Relaxed point defects in ZrTaN3 (Pnma)

Each is one defect in a periodic cell, named by the atoms that it adds and removes. Nearby atoms may have rearranged, and its site needn't be the most stable one. Unless it was free, the lattice is the bulk crystal's, which may come from another functional.

C in place of one N atom (CN71Ta24Zr24, charge -1), loosely relaxed in r2SCAN:
120
Lattice="5.7356 -9.2847 0 5.7356 9.2847 0 0 0 12.0882" pbc="T T T"
Ta 4.269 -3.871 0.606
Ta 4.273 -0.772 0.598
Ta 10.009 -0.773 0.603
Ta 4.273 2.319 0.599
Ta 10.009 2.32 0.603
Ta 4.269 5.417 0.606
N 6.468 -6.964 0.75
N 6.468 -3.871 0.747
N 6.472 -0.776 0.744
N 6.471 2.323 0.743
N 6.469 5.418 0.747
N 0.732 -0.773 0.75
N 3.046 -2.321 1.217
N 8.778 -2.323 1.218
N 3.049 0.773 1.221
N 8.778 0.773 1.217
N 3.045 3.867 1.217
N 8.777 3.868 1.218
Zr 6.644 -2.324 2.446
Zr 6.647 0.775 2.444
Zr 6.643 3.869 2.446
Zr 6.643 -5.421 2.454
Zr 0.903 0.774 2.463
Zr 6.644 6.968 2.454
N 4.909 -6.959 2.592
N 4.913 -3.868 2.595
N 4.919 -0.776 2.59
N 10.645 -0.78 2.593
N 4.918 2.322 2.591
N 4.913 5.414 2.595
N 7.785 -3.873 3.441
N 2.052 -0.77 3.444
N 7.786 -0.775 3.439
N 2.053 2.316 3.445
N 7.787 2.322 3.44
N 7.785 5.418 3.441
Zr 3.772 -5.413 3.6
Zr 3.766 -2.316 3.598
Zr 9.506 -2.325 3.6
Zr 3.772 0.773 3.59
Zr 9.514 0.774 3.598
Zr 3.767 3.864 3.599
N 5.883 -8.512 4.797
N 5.898 -5.411 4.824
N 5.923 -2.324 4.821
N 5.923 0.773 4.819
N 5.922 3.869 4.82
N 5.899 6.956 4.823
N 3.605 -3.863 5.288
N 3.638 -0.794 5.272
N 9.336 -0.776 5.288
N 3.639 2.341 5.272
N 9.336 2.325 5.289
N 3.606 5.412 5.289
Ta 7.13 -3.884 5.432
Ta 7.136 -0.78 5.437
Ta 7.136 2.328 5.436
Ta 7.129 5.43 5.431
Ta 1.421 -0.75 5.462
Ta 1.422 2.297 5.464
Ta 4.334 -5.416 6.644
Ta 4.336 -2.32 6.649
Ta 4.336 0.771 6.628
Ta 10.067 0.772 6.643
Ta 4.334 6.962 6.644
Ta 4.339 3.864 6.65
N 7.858 -5.406 6.795
N 2.12 -2.335 6.794
N 7.865 -2.326 6.795
C 2.135 0.772 6.787
N 7.864 0.773 6.794
N 7.865 3.869 6.795
N 5.538 -6.962 7.264
N 5.551 -3.868 7.263
N 5.563 -0.784 7.265
N 5.561 2.33 7.267
N 5.55 5.415 7.263
N 5.54 8.51 7.264
Zr 7.7 -3.869 8.486
Zr 1.978 -0.772 8.491
Zr 7.702 -0.775 8.484
Zr 1.976 2.318 8.492
Zr 7.701 2.322 8.485
Zr 7.701 5.414 8.485
N 3.683 -5.413 8.645
N 3.688 -2.324 8.643
N 9.418 -2.326 8.645
N 3.697 0.774 8.648
N 9.418 0.774 8.646
N 3.687 3.87 8.643
N 6.553 -5.409 9.494
N 6.559 -2.322 9.489
N 0.817 0.773 9.501
N 6.559 0.772 9.488
N 6.559 3.869 9.49
N 6.553 6.956 9.493
Zr 4.826 -6.963 9.636
Zr 4.826 -3.87 9.641
Zr 4.828 -0.774 9.634
Zr 10.561 -0.776 9.634
Zr 4.83 2.32 9.634
Zr 4.826 5.415 9.641
N 2.69 -3.869 10.869
N 8.426 -3.87 10.869
N 2.69 -0.775 10.877
N 8.423 -0.775 10.864
N 2.69 2.322 10.876
N 8.423 2.321 10.863
N 4.998 -5.42 11.342
N 5.001 -2.323 11.339
N 5.005 0.773 11.337
N 10.73 0.772 11.342
N 5.001 3.868 11.339
N 4.998 6.965 11.342
Ta 7.196 -5.416 11.486
Ta 1.461 -2.323 11.485
Ta 7.199 -2.323 11.481
Ta 1.46 0.772 11.487
Ta 7.199 0.774 11.48
Ta 7.199 3.867 11.481

C in place of one N atom (CN71Ta24Zr24, charge +1), loosely relaxed in r2SCAN:
120
Lattice="5.7356 -9.2847 0 5.7356 9.2847 0 0 0 12.0882" pbc="T T T"
Ta 4.272 -6.874 0.588
Ta 4.291 -3.833 0.608
Ta 10.008 -0.864 0.587
Ta 4.311 -0.783 0.6
Ta 4.311 2.33 0.6
Ta 4.291 5.382 0.607
N 6.487 -3.852 0.745
N 6.51 -0.767 0.747
N 6.511 2.314 0.748
N 6.487 5.398 0.745
N 6.454 -6.951 0.755
N 0.719 -0.787 0.755
N 8.913 0.773 1.031
N 3.058 -2.315 1.232
N 8.824 -2.317 1.236
N 3.053 0.773 1.207
N 3.059 3.861 1.23
N 8.826 3.864 1.237
Zr 6.648 -2.319 2.447
Zr 6.615 0.773 2.447
Zr 6.65 3.866 2.448
Zr 6.651 -5.416 2.463
Zr 0.873 0.774 2.461
Zr 6.648 6.963 2.463
N 4.907 -6.962 2.604
N 4.921 -3.866 2.598
N 4.914 -0.767 2.593
N 10.643 -0.776 2.603
N 4.914 2.313 2.594
N 4.921 5.41 2.598
N 7.785 -3.858 3.44
N 7.787 -0.755 3.416
N 7.787 2.3 3.416
N 7.785 5.406 3.44
N 2.036 -0.771 3.453
N 2.037 2.316 3.453
Zr 3.776 -5.414 3.597
Zr 3.775 -2.318 3.599
Zr 9.514 -2.324 3.596
Zr 3.75 0.773 3.607
Zr 9.506 0.773 3.598
Zr 3.773 3.865 3.599
N 5.901 -8.511 4.833
N 5.909 -5.41 4.821
N 5.904 -2.311 4.801
N 5.891 0.774 4.797
N 5.903 3.858 4.8
N 5.91 6.956 4.822
N 3.594 -3.854 5.29
N 3.581 -0.757 5.307
N 9.332 -0.776 5.28
N 3.581 2.305 5.308
N 9.332 2.322 5.281
N 3.594 5.403 5.29
Ta 7.126 -3.858 5.434
Ta 7.12 -0.765 5.405
Ta 7.12 2.314 5.404
Ta 7.126 5.405 5.434
Ta 7.114 -6.957 5.452
Ta 1.378 -0.778 5.452
Ta 4.313 -5.401 6.634
Ta 10.038 0.772 6.634
Ta 4.312 6.946 6.634
Ta 4.317 -2.314 6.661
Ta 4.292 0.772 6.676
Ta 4.315 3.86 6.661
N 7.842 -5.418 6.806
N 2.106 -2.321 6.805
N 7.835 -2.306 6.764
N 7.831 0.773 6.761
N 7.835 3.851 6.765
N 2.065 0.773 6.863
N 5.52 -6.944 7.256
N 5.543 -3.847 7.254
N 5.528 -0.761 7.272
N 5.527 2.308 7.273
N 5.543 5.393 7.254
N 5.521 8.49 7.257
Zr 7.683 -3.872 8.472
Zr 1.932 -0.782 8.528
Zr 7.665 -0.773 8.452
Zr 1.929 2.328 8.532
Zr 7.663 2.32 8.452
Zr 7.684 5.417 8.472
N 3.645 -5.346 8.604
N 9.38 -2.393 8.604
N 3.659 -2.304 8.65
N 9.381 0.774 8.612
N 3.648 0.774 8.675
N 3.659 3.85 8.651
N 6.544 -5.389 9.492
N 6.544 -2.312 9.485
N 6.555 0.773 9.488
N 6.544 3.859 9.486
N 6.545 6.938 9.491
Zr 4.781 -6.893 9.553
Zr 4.81 -3.836 9.641
Zr 4.814 -0.766 9.647
Zr 10.517 -0.845 9.55
Zr 4.815 2.312 9.647
Zr 4.809 5.382 9.64
C 0.594 0.774 9.72
N 8.468 -0.784 10.849
N 8.469 2.331 10.849
N 5.41 -8.514 10.925
N 2.684 -3.865 10.879
N 8.421 -3.873 10.879
N 2.73 -0.807 10.881
N 2.731 2.354 10.88
N 4.991 -5.38 11.328
N 5.013 -2.312 11.349
N 4.992 6.925 11.327
N 5.025 0.772 11.352
N 5.013 3.857 11.35
Ta 7.171 -5.413 11.489
Ta 7.214 -2.322 11.46
Ta 7.24 0.774 11.473
Ta 7.214 3.868 11.459
Ta 7.17 6.958 11.488
Ta 1.664 0.773 11.599

C in place of one N atom (CN71Ta24Zr24, charge +3), loosely relaxed in r2SCAN:
120
Lattice="5.7356 -9.2847 0 5.7356 9.2847 0 0 0 12.0882" pbc="T T T"
Ta 4.272 -3.866 0.596
Ta 4.251 -0.761 0.617
Ta 10.011 -0.748 0.624
Ta 4.253 2.326 0.622
Ta 10.013 2.33 0.633
Ta 4.279 5.446 0.576
N 6.474 -3.844 0.732
N 0.754 -0.753 0.744
N 6.458 -0.743 0.734
N 6.447 2.313 0.749
N 6.474 5.418 0.732
N 6.503 -6.944 0.761
N 3.044 -2.319 1.206
N 8.792 -2.288 1.227
N 3.035 0.782 1.212
N 8.788 0.793 1.234
N 3.065 3.89 1.226
N 8.783 3.863 1.225
Zr 6.673 -5.403 2.45
Zr 6.659 -2.307 2.438
Zr 0.959 0.807 2.448
Zr 6.624 0.788 2.434
Zr 6.659 3.866 2.424
Zr 6.674 6.986 2.437
N 4.955 -6.969 2.62
N 4.934 -3.878 2.583
N 4.908 -0.767 2.594
N 10.691 -0.739 2.61
N 4.906 2.31 2.644
N 4.938 5.457 2.574
N 7.817 -3.849 3.418
N 7.81 -0.744 3.433
N 7.787 5.399 3.442
N 2.073 -0.758 3.466
N 7.79 2.326 3.454
Zr 3.809 3.948 3.501
Zr 3.792 -5.412 3.589
Zr 3.797 -2.35 3.595
Zr 9.54 -2.288 3.57
Zr 9.514 0.788 3.586
N 2.14 2.381 3.552
Zr 3.759 0.701 3.679
N 5.916 -5.372 4.777
N 5.981 -2.319 4.779
N 5.88 0.771 4.813
N 5.827 3.835 4.847
N 5.965 6.98 4.82
N 5.945 -8.545 4.943
N 3.618 -3.903 5.294
N 3.684 -0.949 5.294
N 9.387 -0.771 5.291
N 9.375 2.321 5.299
N 3.646 5.426 5.277
Ta 7.187 -3.867 5.4
Ta 7.228 -0.835 5.402
Ta 7.222 2.35 5.446
Ta 7.14 5.41 5.414
Ta 6.953 -6.905 5.498
Ta 1.455 -0.807 5.459
N 3.084 1.409 5.778
Ta 4.27 -2.36 6.644
Ta 10.061 -2.272 6.649
Ta 4.878 0.69 6.555
Ta 4.323 -5.394 6.674
N 7.907 -5.409 6.723
Ta 10.07 0.783 6.651
Ta 4.396 3.981 6.675
N 2.076 -2.409 6.803
N 7.885 -2.307 6.76
N 7.822 0.772 6.751
N 7.849 3.858 6.77
C 2.548 0.843 6.969
N 5.595 2.387 7.23
N 5.575 -6.944 7.265
N 5.559 -3.887 7.263
N 5.632 -0.914 7.329
N 5.522 5.432 7.299
N 5.579 8.521 7.278
N 3.453 0.825 8.245
Zr 7.672 -3.827 8.471
Zr 1.888 -0.834 8.494
Zr 7.674 -0.766 8.5
Zr 7.679 2.327 8.505
Zr 1.906 2.411 8.537
Zr 7.677 5.398 8.499
N 3.659 -5.42 8.64
N 3.653 -2.317 8.639
N 9.402 -2.296 8.633
N 9.398 0.792 8.62
N 3.674 3.906 8.641
N 6.482 0.785 9.447
N 6.525 -5.345 9.507
N 6.529 -2.309 9.492
N 0.789 0.793 9.462
N 6.513 3.86 9.479
N 6.523 6.935 9.505
Zr 4.808 -3.868 9.646
Zr 4.768 2.362 9.647
Zr 4.796 -6.955 9.669
Zr 4.781 -0.808 9.66
Zr 10.527 -0.751 9.661
Zr 4.796 5.437 9.663
N 2.668 -0.759 10.809
N 8.401 -0.741 10.847
N 2.677 2.341 10.833
N 8.391 2.316 10.847
N 2.676 -3.876 10.856
N 8.431 -3.838 10.875
N 4.986 -5.423 11.35
N 4.979 -2.302 11.323
N 4.932 0.784 11.283
N 10.727 0.795 11.343
N 4.982 3.866 11.328
N 4.987 6.995 11.352
Ta 7.186 -5.391 11.491
Ta 1.451 -2.314 11.484
Ta 7.194 -2.301 11.48
Ta 1.453 0.784 11.466
Ta 7.16 0.783 11.456
Ta 7.191 3.873 11.466

C in place of one N atom (CN71Ta24Zr24, charge +2, atomic moments summing to 0.7 μB), loosely relaxed in r2SCAN:
120
Lattice="5.7356 -9.2847 0 5.7356 9.2847 0 0 0 12.0882" pbc="T T T"
Ta 4.265 -3.879 0.605
Ta 4.258 -0.776 0.596
Ta 10.004 -0.768 0.636
Ta 4.258 2.325 0.595
Ta 10.004 2.316 0.636
Ta 4.265 5.427 0.605
N 6.482 -6.964 0.748
N 6.464 -3.851 0.74
N 0.746 -0.774 0.748
N 6.454 -0.752 0.728
N 6.454 2.3 0.728
N 6.464 5.398 0.741
N 3.046 -2.324 1.21
N 8.782 -2.31 1.239
N 3.043 0.772 1.209
N 8.78 0.773 1.248
N 3.045 3.87 1.21
N 8.781 3.855 1.239
Zr 6.656 -2.317 2.441
Zr 0.926 0.773 2.438
Zr 6.642 0.773 2.427
Zr 6.655 3.864 2.441
Zr 6.662 -5.418 2.452
Zr 6.662 6.965 2.454
N 4.939 -6.982 2.621
N 4.924 -3.876 2.598
N 4.915 -0.772 2.591
N 10.675 -0.758 2.62
N 4.915 2.317 2.591
N 4.924 5.422 2.599
N 7.8 -3.863 3.435
N 7.804 -0.765 3.441
N 7.804 2.31 3.441
N 7.8 5.409 3.436
N 2.056 -0.776 3.452
N 2.056 2.322 3.451
Zr 3.792 -5.419 3.594
Zr 3.785 -2.328 3.587
Zr 9.527 -2.319 3.594
Zr 3.747 0.773 3.551
Zr 9.504 0.773 3.593
Zr 3.785 3.874 3.587
N 5.962 -5.416 4.822
N 5.937 -2.302 4.813
N 5.935 0.773 4.817
N 5.937 3.848 4.814
N 5.961 6.962 4.823
N 6.037 -8.511 5.002
N 3.623 -3.869 5.294
N 3.615 -0.771 5.302
N 9.399 -0.775 5.288
N 3.615 2.318 5.3
N 9.399 2.321 5.289
N 3.623 5.416 5.293
Ta 7.145 -3.849 5.417
Ta 7.222 -0.802 5.428
Ta 7.221 2.349 5.427
Ta 7.146 5.397 5.418
Ta 7.165 -6.906 5.48
Ta 1.429 -0.831 5.482
Ta 4.668 0.772 6.437
Ta 4.309 3.871 6.65
Ta 4.351 -5.412 6.668
Ta 4.309 -2.327 6.651
Ta 10.117 0.772 6.663
Ta 4.351 6.957 6.668
N 7.853 -5.361 6.811
N 2.118 -2.38 6.812
N 7.876 -2.302 6.78
N 7.89 0.773 6.765
N 7.875 3.847 6.78
C 2.445 0.772 7.13
N 5.585 -6.946 7.292
N 5.546 -3.856 7.262
N 5.584 -0.79 7.293
N 5.583 2.337 7.294
N 5.546 5.401 7.261
N 5.586 8.492 7.291
N 3.377 0.773 8.244
Zr 7.679 -3.819 8.482
Zr 7.691 -0.761 8.484
Zr 7.692 2.307 8.484
Zr 7.679 5.364 8.483
N 3.673 -5.425 8.645
N 3.671 -2.333 8.642
N 9.409 -2.313 8.645
Zr 1.883 -0.892 8.561
N 9.415 0.773 8.642
Zr 1.882 2.437 8.559
N 3.671 3.88 8.642
N 6.511 -5.333 9.527
N 6.525 -2.293 9.484
N 0.777 0.773 9.494
N 6.501 0.774 9.455
N 6.524 3.839 9.484
N 6.51 6.879 9.527
Zr 4.792 -0.808 9.63
Zr 4.792 2.354 9.627
Zr 4.783 -6.969 9.68
Zr 4.802 -3.869 9.658
Zr 10.519 -0.77 9.679
Zr 4.801 5.415 9.658
N 2.666 -0.785 10.826
N 2.666 2.331 10.826
N 2.681 -3.892 10.871
N 8.417 -3.846 10.871
N 8.403 -0.757 10.855
N 8.402 2.304 10.855
N 4.981 -2.314 11.322
N 4.927 0.772 11.265
N 4.981 3.858 11.322
N 4.98 -5.432 11.367
Ta 7.163 0.772 11.449
N 10.716 0.772 11.366
N 4.979 6.976 11.367
Ta 7.175 -5.401 11.504
Ta 7.19 -2.314 11.47
Ta 1.44 0.772 11.473
Ta 7.189 3.859 11.47
Ta 7.175 6.945 11.505

C in place of one N atom (CN71Ta24Zr24, atomic moments summing to 0.7 μB), loosely relaxed in r2SCAN:
120
Lattice="5.7356 -9.2847 0 5.7356 9.2847 0 0 0 12.0882" pbc="T T T"
Ta 4.268 -3.869 0.601
Ta 4.268 -0.772 0.594
Ta 10.006 -0.771 0.604
Ta 4.267 2.323 0.593
Ta 10.006 2.321 0.604
Ta 4.268 5.417 0.599
N 6.468 -3.862 0.742
N 6.466 -0.769 0.736
N 6.466 2.318 0.735
N 6.467 5.413 0.741
N 6.472 -6.961 0.75
N 0.736 -0.774 0.751
N 3.046 -2.321 1.213
N 8.779 -2.32 1.217
N 3.051 0.774 1.219
N 8.775 0.774 1.22
N 3.045 3.869 1.214
N 8.778 3.867 1.217
Zr 6.644 -5.417 2.449
Zr 6.649 -2.32 2.44
Zr 0.908 0.775 2.449
Zr 6.648 0.774 2.436
Zr 6.648 3.869 2.437
Zr 6.644 6.964 2.447
N 4.918 -6.968 2.6
N 4.916 -3.868 2.592
N 4.917 -0.775 2.588
N 10.654 -0.77 2.601
N 4.917 2.322 2.587
N 4.915 5.417 2.591
N 7.788 -3.869 3.438
N 2.058 -0.774 3.445
N 7.789 -0.773 3.437
N 2.06 2.32 3.444
N 7.788 2.322 3.437
N 7.788 5.416 3.437
Zr 3.777 -5.415 3.594
Zr 3.776 -2.321 3.592
Zr 9.511 -2.321 3.595
Zr 3.772 0.774 3.576
Zr 9.507 0.775 3.595
Zr 3.776 3.869 3.592
N 5.916 -8.511 4.842
N 5.907 -5.404 4.815
N 5.92 -2.315 4.814
N 5.923 0.775 4.814
N 5.921 3.865 4.813
N 5.906 6.953 4.814
N 3.61 -3.862 5.287
N 3.636 -0.77 5.288
N 9.347 -0.774 5.288
N 3.637 2.32 5.287
N 9.348 2.325 5.288
N 3.609 5.411 5.286
Ta 7.154 -6.95 5.439
Ta 7.134 -3.867 5.428
Ta 1.42 -0.785 5.442
Ta 7.145 -0.774 5.43
Ta 7.146 2.325 5.43
Ta 7.134 5.42 5.425
Ta 4.334 -5.415 6.646
Ta 4.335 -2.324 6.649
Ta 4.382 0.774 6.602
Ta 10.071 0.774 6.642
Ta 4.335 3.872 6.648
Ta 4.334 6.961 6.645
N 7.857 -5.402 6.787
N 2.12 -2.335 6.787
N 7.865 -2.319 6.787
C 2.059 0.773 6.833
N 7.87 0.775 6.787
N 7.865 3.867 6.785
N 5.545 -6.957 7.27
N 5.55 -3.864 7.26
N 5.57 -0.775 7.259
N 5.569 2.326 7.26
N 5.551 5.413 7.26
N 5.546 8.505 7.268
Zr 7.693 -3.86 8.48
Zr 1.953 -0.783 8.508
Zr 7.698 -0.77 8.48
Zr 1.955 2.332 8.506
Zr 7.7 2.32 8.481
Zr 7.694 5.409 8.48
N 3.68 -5.411 8.641
N 3.684 -2.319 8.637
N 9.416 -2.322 8.641
N 3.655 0.774 8.577
N 9.42 0.774 8.642
N 3.683 3.87 8.636
N 6.543 -5.396 9.495
N 6.55 -2.313 9.481
N 0.808 0.775 9.512
N 6.549 0.776 9.476
N 6.549 3.863 9.48
N 6.543 6.944 9.495
Zr 4.815 -6.96 9.641
Zr 4.82 -3.866 9.639
Zr 4.827 -0.773 9.627
Zr 10.552 -0.776 9.641
Zr 4.824 2.322 9.625
Zr 4.819 5.415 9.638
N 2.686 -3.872 10.866
N 8.421 -3.864 10.864
N 2.686 -0.774 10.868
N 8.422 -0.77 10.863
N 2.684 2.324 10.867
N 8.42 2.319 10.862
N 4.994 -5.42 11.345
N 4.995 -2.32 11.328
N 4.987 0.774 11.315
N 4.996 3.868 11.327
N 4.994 6.967 11.344
N 10.725 0.774 11.35
Ta 7.192 -5.413 11.484
Ta 1.458 -2.322 11.484
Ta 7.196 -2.321 11.475
Ta 1.455 0.774 11.484
Ta 7.195 0.773 11.473
Ta 7.197 3.869 11.475

One interstitial H atom (HN72Ta24Zr24, charge +1), loosely relaxed in r2SCAN:
121
Lattice="5.7356 -9.2847 0 5.7356 9.2847 0 0 0 12.0882" pbc="T T T"
Ta 4.268 -3.865 0.6
Ta 4.267 -0.771 0.603
Ta 10.006 -0.771 0.602
Ta 4.265 2.327 0.602
Ta 10.004 2.329 0.595
Ta 4.27 5.422 0.607
N 6.473 -6.96 0.746
N 6.469 -3.867 0.745
N 6.466 -0.77 0.746
N 6.464 2.325 0.745
N 0.735 -0.77 0.752
N 6.467 5.422 0.75
N 3.043 -2.318 1.222
N 8.784 -2.316 1.224
N 3.038 0.775 1.219
N 8.778 0.779 1.216
N 3.043 3.872 1.222
N 8.779 3.874 1.214
Zr 6.641 -5.414 2.447
Zr 6.645 -2.318 2.441
Zr 0.919 0.782 2.416
Zr 6.623 0.777 2.439
Zr 6.636 3.875 2.439
Zr 6.653 6.975 2.464
N 4.909 -6.958 2.589
N 4.916 -3.869 2.596
N 4.913 -0.77 2.598
N 10.65 -0.757 2.609
N 4.905 2.322 2.597
N 4.912 5.423 2.602
N 7.782 -3.868 3.441
N 7.773 -0.767 3.437
N 7.766 2.329 3.435
N 7.783 5.414 3.442
N 2.064 -0.763 3.473
N 2.034 2.311 3.462
Zr 3.767 -5.407 3.589
Zr 3.786 -2.324 3.593
Zr 9.503 -2.318 3.594
Zr 3.767 0.776 3.601
Zr 9.448 0.809 3.553
Zr 3.769 3.872 3.593
H 11.248 -0.224 4.537
N 5.855 -8.566 4.802
N 5.919 -5.43 4.826
N 5.927 -2.323 4.821
N 5.914 0.775 4.83
N 5.912 3.872 4.82
N 5.937 6.994 4.836
N 3.607 -3.868 5.294
N 3.655 -0.79 5.3
N 9.345 -0.762 5.286
N 3.604 2.321 5.295
N 9.329 2.323 5.284
N 3.609 5.418 5.292
Ta 7.139 -3.863 5.428
Ta 7.141 -0.771 5.433
Ta 7.134 2.322 5.438
Ta 7.122 5.405 5.423
Ta 7.153 -6.946 5.465
Ta 1.557 -0.824 5.534
Ta 4.323 -5.419 6.636
Ta 4.338 3.873 6.648
Ta 4.365 -2.334 6.668
Ta 4.358 0.774 6.659
Ta 10.046 0.773 6.666
Ta 4.346 6.967 6.656
N 7.864 -5.443 6.772
N 2.146 -2.325 6.802
N 7.868 -2.323 6.789
N 2.126 0.761 6.781
N 7.857 0.775 6.797
N 7.86 3.871 6.793
N 5.558 -6.972 7.234
N 5.565 -3.875 7.258
N 5.567 -0.774 7.272
N 5.558 2.324 7.257
N 5.558 5.418 7.26
N 5.551 8.516 7.276
Zr 7.696 -3.863 8.485
Zr 1.967 -0.775 8.542
Zr 7.696 -0.773 8.49
Zr 1.966 2.325 8.5
Zr 7.696 2.321 8.494
Zr 7.701 5.406 8.493
N 3.689 -5.418 8.637
N 3.693 -2.318 8.647
N 9.419 -2.321 8.644
N 3.685 0.776 8.637
N 9.416 0.778 8.648
N 3.681 3.872 8.634
N 6.557 -5.417 9.481
N 6.556 -2.323 9.488
N 0.821 0.781 9.488
N 6.552 0.776 9.491
N 6.552 3.87 9.488
N 6.556 6.959 9.493
Zr 4.825 -6.961 9.64
Zr 4.825 -3.87 9.643
Zr 4.835 -0.772 9.649
Zr 10.556 -0.774 9.64
Zr 4.826 2.325 9.646
Zr 4.822 5.418 9.644
N 2.687 -3.866 10.868
N 8.422 -3.867 10.868
N 2.683 -0.772 10.863
N 8.425 -0.771 10.872
N 2.687 2.324 10.863
N 8.424 2.325 10.869
N 5.001 -5.414 11.334
N 4.996 -2.317 11.337
N 4.993 0.776 11.338
N 10.736 0.775 11.337
N 4.995 3.872 11.338
N 4.997 6.967 11.34
Ta 7.198 -5.413 11.482
Ta 1.455 -2.323 11.494
Ta 7.2 -2.32 11.483
Ta 1.466 0.776 11.479
Ta 7.198 0.776 11.486
Ta 7.2 3.871 11.484

One interstitial H atom (HN72Ta24Zr24, charge -1), loosely relaxed in r2SCAN:
121
Lattice="5.7356 -9.2847 0 5.7356 9.2847 0 0 0 12.0882" pbc="T T T"
Ta 4.272 -3.868 0.598
Ta 4.271 -0.771 0.61
Ta 10.004 -0.773 0.598
Ta 4.271 2.321 0.611
Ta 10.003 2.323 0.598
Ta 4.272 5.415 0.598
N 6.466 -6.963 0.737
N 6.471 -3.865 0.744
N 0.73 -0.773 0.738
N 6.471 5.415 0.743
N 6.471 -0.777 0.751
N 6.471 2.325 0.751
N 3.045 -2.324 1.196
N 8.783 -2.323 1.214
N 3.037 0.774 1.205
N 8.774 0.774 1.21
N 3.043 3.872 1.197
N 8.781 3.871 1.215
Zr 6.635 -5.41 2.438
Zr 6.641 -2.319 2.449
Zr 0.905 0.774 2.426
Zr 6.638 3.867 2.448
Zr 6.637 6.958 2.439
Zr 6.626 0.774 2.459
N 4.911 -6.965 2.59
N 4.907 -3.857 2.592
N 4.906 -0.765 2.6
N 10.646 -0.773 2.59
N 4.906 2.312 2.6
N 4.907 5.406 2.592
N 7.784 -3.866 3.437
N 2.045 -0.821 3.393
N 7.782 -0.773 3.442
N 7.781 2.322 3.441
N 2.045 2.37 3.391
N 7.785 5.411 3.436
Zr 3.774 -5.412 3.598
Zr 3.763 -2.312 3.593
Zr 9.507 -2.325 3.598
Zr 3.711 0.774 3.643
Zr 9.502 0.775 3.6
Zr 3.765 3.86 3.593
N 5.811 -8.511 4.845
N 5.917 -5.426 4.82
N 5.925 -2.327 4.828
H 2.24 0.774 4.81
N 5.932 0.774 4.846
N 5.927 3.875 4.828
N 5.916 6.974 4.819
N 3.611 -3.861 5.288
N 3.643 -0.793 5.307
N 9.33 -0.786 5.29
N 3.644 2.342 5.307
N 9.33 2.335 5.29
N 3.611 5.41 5.288
Ta 7.132 -3.897 5.427
Ta 7.142 -0.784 5.438
Ta 1.438 -0.698 5.432
Ta 1.438 2.245 5.429
Ta 7.143 2.332 5.438
Ta 7.131 5.447 5.426
Ta 4.346 -5.418 6.642
Ta 4.335 -2.325 6.647
Ta 10.074 0.773 6.633
Ta 4.335 3.873 6.646
Ta 4.345 6.965 6.642
Ta 4.373 0.774 6.673
N 7.868 -5.425 6.789
N 2.132 -2.312 6.79
N 7.87 -2.329 6.8
N 7.875 0.773 6.802
N 7.87 3.876 6.8
N 2.13 0.774 6.891
N 5.558 -6.968 7.261
N 5.556 -3.872 7.266
N 5.565 -0.776 7.275
N 5.566 2.326 7.275
N 5.557 5.42 7.265
N 5.556 8.516 7.262
Zr 7.704 -3.868 8.481
Zr 1.976 -0.771 8.498
Zr 7.709 -0.773 8.494
Zr 1.978 2.319 8.497
Zr 7.711 2.322 8.493
Zr 7.704 5.416 8.482
N 3.694 -5.418 8.644
N 3.693 -2.322 8.644
N 9.429 -2.317 8.644
N 3.693 3.872 8.644
N 3.714 0.774 8.666
N 9.429 0.774 8.653
N 6.56 -5.413 9.486
N 6.563 -2.322 9.489
N 0.825 0.775 9.5
N 6.565 0.775 9.496
N 6.564 3.871 9.489
N 6.559 6.961 9.486
Zr 4.829 -6.965 9.637
Zr 4.831 -3.872 9.634
Zr 4.836 -0.777 9.647
Zr 10.567 -0.771 9.637
Zr 4.835 2.325 9.646
Zr 4.831 5.419 9.634
N 2.692 -3.87 10.863
N 8.427 -3.866 10.863
N 2.69 -0.774 10.862
N 8.427 -0.773 10.869
N 2.688 2.323 10.861
N 8.427 2.322 10.869
N 5.003 -5.416 11.336
N 5.005 -2.319 11.338
N 5.007 0.775 11.348
N 10.732 0.774 11.342
N 5.005 3.866 11.337
N 5.002 6.962 11.337
Ta 7.201 -5.416 11.478
Ta 1.466 -2.32 11.478
Ta 7.201 -2.322 11.483
Ta 1.463 0.773 11.479
Ta 7.199 0.773 11.495
Ta 7.201 3.87 11.483
